Relaxed structures: Immm LiC(101) on P42/mnm SnO2(100)

2 cells of LiC(101) on 2 of SnO2(100), with [010] along [010]; the film is strained by −0.2% and −1.2% in the plane and +0.3% along its normal. The learned potential PET-MAD placed the film on the substrate, for up to three pairs of terminations. DFT then relaxed up to 6 Å on each side of the interface, with the rest of the substrate held and the rest of the film rigid, and the same atoms of each slab alone.

The interface (28 C, 28 Li, 32 O and 16 Sn atoms), relaxed in r2SCAN+rVV10:
104
Lattice="0 4.7519 0 -6.4097 0 0 0 0 53.76" pbc="T T F"
O -3.206 1.725 7.008
O -0.001 1.725 7.008
Sn -4.808 2.321 8.042
Sn -1.603 2.321 8.042
O -3.205 3.425 8.901
O 0 3.425 8.901
O -4.809 0.973 9.559
O -1.604 0.973 9.559
Sn -3.206 0.005 10.444
Sn -0.001 0.005 10.444
O -4.809 3.822 11.351
O -1.604 3.822 11.351
O -3.205 1.451 11.903
O 0 1.451 11.903
Sn -4.807 2.376 12.816
Sn -1.602 2.376 12.816
O -3.205 3.3 13.739
O 0 3.3 13.739
O -4.807 0.923 14.268
O -1.602 0.923 14.268
Sn -3.205 0 15.192
Sn 0 0 15.192
O -4.807 3.828 16.115
O -1.602 3.828 16.115
O -3.205 1.452 16.644
O 0 1.452 16.644
Sn -4.807 2.376 17.568
Sn -1.602 2.376 17.568
O -3.205 3.3 18.491
O 0 3.3 18.491
O -4.807 0.923 19.02
O -1.602 0.923 19.02
Sn -3.205 0 19.944
Sn 0 0 19.944
O -4.799 3.81 20.834
O -1.611 3.812 20.844
O -3.192 1.43 21.425
O -0.005 1.414 21.436
Sn -4.784 2.382 22.305
Sn -1.62 2.398 22.331
O -6.394 3.369 23.089
O -3.218 3.394 23.24
O -4.803 1.068 23.871
O -1.587 1.086 23.916
Sn 0 4.681 24.566
Sn -3.205 0.023 24.839
O -1.529 3.805 25.519
O -4.914 4.007 25.691
Li -1.469 2.562 26.84
C -3.041 0.954 26.885
Li -5.143 0.093 27.396
C -2.978 0.798 28.122
C -6.19 1.928 28.086
C -6.261 3.162 28.262
Li -0.855 0.25 28.829
Li -4.168 2.476 28.802
Li -3.113 0.417 30.32
Li -6.377 2.711 30.404
C -4.164 3.39 31.006
C -1.007 0.969 31.112
C -4.204 2.144 31.085
C -1.01 4.473 31.106
Li -5.244 0.369 31.781
Li -2.056 2.73 31.814
Li -1.139 0.348 33.356
Li -4.344 2.724 33.356
C -5.364 0.967 34.071
C -2.238 2.095 34.073
C -2.159 3.342 34.071
C -5.443 4.471 34.073
Li -3.262 0.34 34.788
Li -0.057 2.716 34.788
Li -5.555 0.348 36.339
Li -2.35 2.724 36.339
C -3.369 0.967 37.053
C -0.244 2.095 37.055
C -0.164 3.342 37.053
C -3.449 4.471 37.055
Li -1.267 0.34 37.771
Li -4.472 2.716 37.771
Li -3.56 0.348 39.322
Li -0.355 2.724 39.322
C -1.375 0.967 40.036
C -4.659 2.095 40.038
C -4.58 3.342 40.036
C -1.454 4.471 40.038
Li -5.683 0.34 40.754
Li -2.478 2.716 40.754
Li -1.565 0.329 42.293
Li -4.77 2.705 42.293
C -5.826 0.954 43.008
C -2.626 2.084 43.004
C -2.621 3.33 43.008
C -5.831 4.46 43.004
Li -3.691 0.328 43.735
Li -0.486 2.704 43.735
Li -5.981 0.327 45.281
Li -2.776 2.703 45.281
C -3.867 0.952 46
C -0.659 2.081 45.995
C -0.662 3.328 46
C -3.864 4.457 45.995
Li -1.78 0.327 46.532
Li -4.985 2.703 46.532

The strained slab of Immm LiC(101) alone (28 C and 28 Li atoms), relaxed in r2SCAN+rVV10:
56
Lattice="0 4.7519 0 -6.4097 0 0 0 0 32" pbc="T T F"
Li -4.975 0.434 6.514
Li -1.77 2.809 6.514
C -2.875 1.057 7.04
C -6.08 2.185 7.042
C -6.079 3.433 7.039
C -2.874 4.561 7.041
Li -0.745 0.433 7.769
Li -3.95 2.809 7.769
Li -3.039 0.431 9.32
Li -6.243 2.807 9.321
C -0.894 1.055 10.039
C -4.1 2.183 10.037
C -4.098 3.431 10.039
C -0.895 4.559 10.037
Li -5.155 0.43 10.758
Li -1.95 2.806 10.758
Li -1.052 0.42 12.305
Li -4.257 2.796 12.305
C -5.277 1.039 13.019
C -2.151 2.168 13.021
C -2.072 3.415 13.019
C -5.356 4.544 13.021
Li -3.175 0.413 13.737
Li -6.38 2.789 13.737
Li -5.468 0.42 15.288
Li -2.263 2.796 15.288
C -3.282 1.039 16.002
C -0.157 2.168 16.004
C -0.077 3.415 16.002
C -3.361 4.544 16.004
Li -1.18 0.413 16.72
Li -4.385 2.789 16.72
Li -3.473 0.42 18.271
Li -0.268 2.796 18.271
C -1.288 1.039 18.985
C -4.572 2.168 18.987
C -4.492 3.415 18.985
C -1.367 4.544 18.987
Li -5.595 0.413 19.702
Li -2.391 2.789 19.702
Li -1.478 0.402 21.242
Li -4.683 2.778 21.242
C -5.739 1.026 21.956
C -2.539 2.156 21.953
C -2.534 3.402 21.956
C -5.743 4.532 21.953
Li -3.604 0.401 22.684
Li -0.399 2.777 22.684
Li -5.894 0.4 24.23
Li -2.689 2.776 24.23
C -3.779 1.024 24.948
C -0.572 2.154 24.944
C -0.575 3.4 24.948
C -3.777 4.53 24.944
Li -1.693 0.399 25.481
Li -4.898 2.775 25.481
